Relaxed structures: Cmcm LaRh(010) on Fm-3m Cu(111)

5 cells of LaRh(010) on 15 of Cu(111), with [10-2] along [3-41]; the film is strained by +2.1% and −0.2% in the plane and −1.4% along its normal. The learned potential PET-MAD placed the film on the substrate, for up to three pairs of terminations. DFT then relaxed up to 6 Å on each side of the interface, with the rest of the substrate held and the rest of the film rigid, and the same atoms of each slab alone.

The interface (90 Cu, 20 La and 20 Rh atoms), relaxed in r2SCAN+rVV10:
130
Lattice="-2.5239 8.7432 0 -8.8338 -2.1858 0 0 0 34.56" pbc="T T F"
Cu -7.571 -1.462 6.769
Cu -8.833 0.724 6.769
Cu -6.309 0.724 6.769
Cu -3.785 0.724 6.769
Cu -1.261 0.724 6.769
Cu -10.095 2.909 6.769
Cu -7.571 2.909 6.769
Cu -5.047 2.909 6.769
Cu -2.523 2.909 6.769
Cu -8.833 5.095 6.769
Cu -6.309 5.095 6.769
Cu -3.785 5.095 6.769
Cu -7.571 7.281 6.769
Cu -5.047 7.281 6.769
Cu -2.523 7.281 6.769
Cu -8.834 -0.734 8.797
Cu -6.31 -0.734 8.797
Cu -3.786 -0.734 8.797
Cu -7.572 1.452 8.797
Cu -5.048 1.452 8.797
Cu -2.524 1.452 8.797
Cu -8.834 3.638 8.797
Cu -6.31 3.638 8.797
Cu -3.786 3.638 8.797
Cu -1.262 3.638 8.797
Cu -10.096 5.823 8.797
Cu -7.572 5.824 8.797
Cu -5.048 5.824 8.797
Cu -2.524 5.824 8.797
Cu -3.786 8.009 8.797
Cu -8.829 -2.184 10.829
Cu -7.567 0.002 10.829
Cu -5.043 0.002 10.829
Cu -2.519 0.002 10.829
Cu -8.829 2.188 10.829
Cu -6.305 2.188 10.829
Cu -3.781 2.188 10.829
Cu -1.257 2.188 10.829
Cu -10.091 4.374 10.829
Cu -7.567 4.374 10.829
Cu -5.043 4.374 10.829
Cu -2.519 4.374 10.829
Cu -8.829 6.559 10.829
Cu -6.305 6.559 10.829
Cu -3.781 6.559 10.829
Cu -6.308 5.086 12.849
Cu -7.564 -1.463 12.885
Cu -8.819 0.728 12.902
Cu -6.296 0.734 12.899
Cu -3.772 0.731 12.888
Cu -1.249 0.745 12.885
Cu -10.085 2.892 12.861
Cu -7.563 2.913 12.874
Cu -5.029 2.899 12.878
Cu -2.504 2.917 12.891
Cu -8.845 5.1 12.879
Cu -3.782 5.101 12.867
Cu -7.564 7.301 12.88
Cu -5.048 7.289 12.867
Cu -2.514 7.289 12.877
Cu -7.562 5.854 14.845
Cu -6.313 -0.73 14.929
Cu -7.541 1.476 14.941
Cu -2.51 1.465 14.944
Cu -8.856 3.623 14.89
Cu -6.258 3.609 14.892
Cu -3.763 3.66 14.903
Cu -5.078 5.81 14.883
Cu -2.474 5.813 14.862
Cu -3.784 8.054 14.874
Cu -8.798 -0.724 14.953
Cu -3.753 -0.722 14.954
Cu -5.017 1.444 14.98
Cu -1.237 3.626 14.992
Cu -10.099 5.812 14.992
Cu -7.551 4.378 16.72
Cu -3.743 6.561 16.712
Cu -5.047 -0.076 16.987
Cu -7.549 0.05 17.01
Cu -1.229 2.135 17.028
Cu -8.752 2.216 17.021
Cu -3.724 2.267 16.968
Cu -5.02 4.388 17.023
Cu -2.538 4.428 16.967
Cu -8.758 6.511 16.954
Cu -6.277 6.535 17.025
Cu -2.549 8.725 17.029
Cu -2.521 0.005 17.077
Cu -6.258 2.183 17.086
Cu -10.067 4.371 17.197
La -7.173 4.19 19.414
La -4.093 6.74 19.406
La -7.388 -1.51 19.505
Rh -1.407 0.836 19.46
La -4.367 1.103 19.505
Rh -7.333 1.346 19.469
La -1.345 3.694 19.507
Rh -4.207 3.867 19.484
Rh -7.058 7.076 19.489
Rh -10.044 4.371 19.852
Rh -5.63 5.467 21.72
Rh -5.896 -0.207 21.81
Rh -2.845 2.4 21.809
Rh -8.601 2.8 21.831
Rh -2.661 8.131 21.823
La -2.978 -0.444 22.403
La -5.758 2.635 22.407
La -2.744 5.253 22.427
La -8.515 5.685 22.428
La -8.785 0.002 22.45
La -5.882 -0.215 24.897
La -2.854 2.408 24.897
La -8.659 2.845 24.897
La -5.63 5.468 24.897
La -2.601 8.091 24.897
Rh -2.969 -0.428 25.42
Rh -8.774 0.009 25.42
Rh -5.745 2.632 25.42
Rh -2.717 5.255 25.42
Rh -8.522 5.692 25.42
Rh -7.394 -1.528 27.385
Rh -4.365 1.095 27.385
Rh -1.337 3.718 27.385
Rh -7.142 4.155 27.385
Rh -4.113 6.778 27.385
La -1.469 0.873 27.97
La -7.274 1.31 27.97
La -4.245 3.933 27.97
La -10.05 4.37 27.97
La -7.022 6.993 27.97

The strained slab of Cmcm LaRh(010) alone (20 La and 20 Rh atoms), relaxed in r2SCAN+rVV10:
40
Lattice="-2.5239 8.7432 0 -8.8338 -2.1858 0 0 0 21.6" pbc="T T F"
La -7.4 -1.538 6.368
La -4.375 1.084 6.371
La -1.348 3.715 6.369
La -7.154 4.149 6.368
La -4.12 6.77 6.368
Rh -1.467 0.859 7.002
Rh -7.263 1.319 7.002
Rh -4.226 3.95 7.002
Rh -10.038 4.368 7.003
Rh -7.033 6.988 7.003
Rh -5.881 -0.214 8.927
Rh -2.851 2.404 8.921
Rh -8.656 2.84 8.928
Rh -5.63 5.468 8.923
Rh -2.594 8.087 8.926
La -2.978 -0.437 9.514
La -8.782 0.001 9.514
La -5.752 2.627 9.514
La -2.723 5.248 9.516
La -8.53 5.684 9.517
La -5.882 -0.218 12.012
La -2.853 2.405 12.012
La -8.658 2.842 12.012
La -5.629 5.465 12.012
La -2.601 8.088 12.012
Rh -2.968 -0.431 12.535
Rh -8.774 0.006 12.535
Rh -5.745 2.629 12.535
Rh -2.716 5.252 12.535
Rh -8.521 5.689 12.535
Rh -7.393 -1.531 14.5
Rh -4.365 1.092 14.5
Rh -1.336 3.715 14.5
Rh -7.141 4.152 14.5
Rh -4.112 6.775 14.5
La -1.468 0.87 15.085
La -7.273 1.307 15.085
La -4.244 3.93 15.085
La -10.05 4.367 15.085
La -7.021 6.99 15.085
